Relaxed surfaces of Ge3Mo2O12 (C2/c)

Miller indices refer to the conventional cell with roughly a = 26.9 Å, b = 5.4 Å, c = 4.8 Å, beta = 90.3°. A slab's termination, or an adsorbate's site, needn't be the most stable one. Unless it was free, the lattice is the bulk crystal's, which may come from another functional.

A (100) slab (6 Ge, 4 Mo and 24 O atoms), relaxed in r2SCAN+rVV10:
34
Lattice="4.8154 0 0 0 5.4752 0 0 0 25.6737" pbc="T T F"
O 1.914 2.177 7.287
O 4.322 3.298 7.287
O 4.602 0.517 7.51
O 2.194 4.958 7.51
Mo 1.295 1.051 8.339
Mo 3.702 4.425 8.339
O 2.842 0.72 9.558
O 0.434 4.755 9.558
O 0.383 2.12 9.722
O 2.791 3.356 9.722
Ge 3.605 1.869 10.734
Ge 1.197 3.606 10.734
O 2.012 2.121 11.714
O 4.419 3.354 11.714
O 4.441 0.618 11.847
O 2.033 4.857 11.847
Ge 1.204 0.855 12.837
Ge 3.612 4.62 12.837
O 2.782 0.618 13.827
O 0.375 4.857 13.827
O 0.396 2.121 13.96
O 2.804 3.354 13.96
Ge 3.618 1.869 14.94
Ge 1.21 3.606 14.94
O 2.024 2.12 15.951
O 4.432 3.356 15.951
O 4.381 0.72 16.115
O 1.973 4.755 16.115
Mo 1.113 1.051 17.335
Mo 3.521 4.425 17.335
O 2.622 0.517 18.164
O 0.214 4.958 18.164
O 0.494 2.177 18.387
O 2.901 3.298 18.387

A (100) slab (12 Ge, 8 Mo and 48 O atoms), relaxed in r2SCAN+rVV10 with the first 40 atoms held:
68
Lattice="4.8154 0 0 0 5.4752 0 0 0 39.1072" pbc="T T F"
O 4.441 0.618 11.847
O 2.033 4.857 11.847
Ge 1.204 0.855 12.837
Ge 3.612 4.62 12.837
O 2.782 0.618 13.827
O 0.375 4.857 13.827
O 0.396 2.121 13.96
O 2.804 3.354 13.96
Ge 3.618 1.87 14.94
Ge 1.21 3.605 14.94
O 2.024 2.119 15.952
O 4.432 3.357 15.952
O 4.383 0.72 16.113
O 1.976 4.755 16.113
Mo 1.115 1.044 17.334
Mo 3.523 4.431 17.334
O 2.637 0.527 18.155
O 0.229 4.948 18.155
O 0.49 2.173 18.384
O 2.898 3.302 18.384
O 4.178 0.565 20.724
O 1.77 4.91 20.724
O 2.031 2.21 20.953
O 4.439 3.265 20.953
Mo 3.553 1.693 21.773
Mo 1.145 3.782 21.773
O 0.285 2.018 22.994
O 2.692 3.457 22.994
O 2.644 0.619 23.155
O 0.236 4.856 23.155
Ge 1.05 0.867 24.167
Ge 3.458 4.608 24.167
O 4.272 0.616 25.147
O 1.864 4.859 25.147
O 1.886 2.119 25.28
O 4.293 3.356 25.28
Ge 3.464 1.882 26.27
Ge 1.056 3.593 26.27
O 0.227 2.119 27.26
O 2.635 3.356 27.26
O 1.914 2.177 7.287
O 4.322 3.298 7.287
O 4.602 0.517 7.51
O 2.194 4.958 7.51
Mo 1.295 1.051 8.339
Mo 3.702 4.425 8.339
O 2.842 0.72 9.558
O 0.434 4.755 9.558
O 0.383 2.12 9.722
O 2.791 3.356 9.722
Ge 3.605 1.869 10.734
Ge 1.197 3.606 10.734
O 2.012 2.121 11.714
O 4.419 3.354 11.714
O 2.656 0.616 27.393
O 0.249 4.859 27.393
Ge 1.063 0.868 28.373
Ge 3.471 4.607 28.373
O 4.285 0.618 29.385
O 1.877 4.857 29.385
O 1.826 2.017 29.549
O 4.234 3.458 29.549
Mo 3.373 1.687 30.768
Mo 0.966 3.788 30.768
O 0.066 2.221 31.598
O 2.474 3.254 31.598
O 2.754 0.56 31.821
O 0.346 4.915 31.821
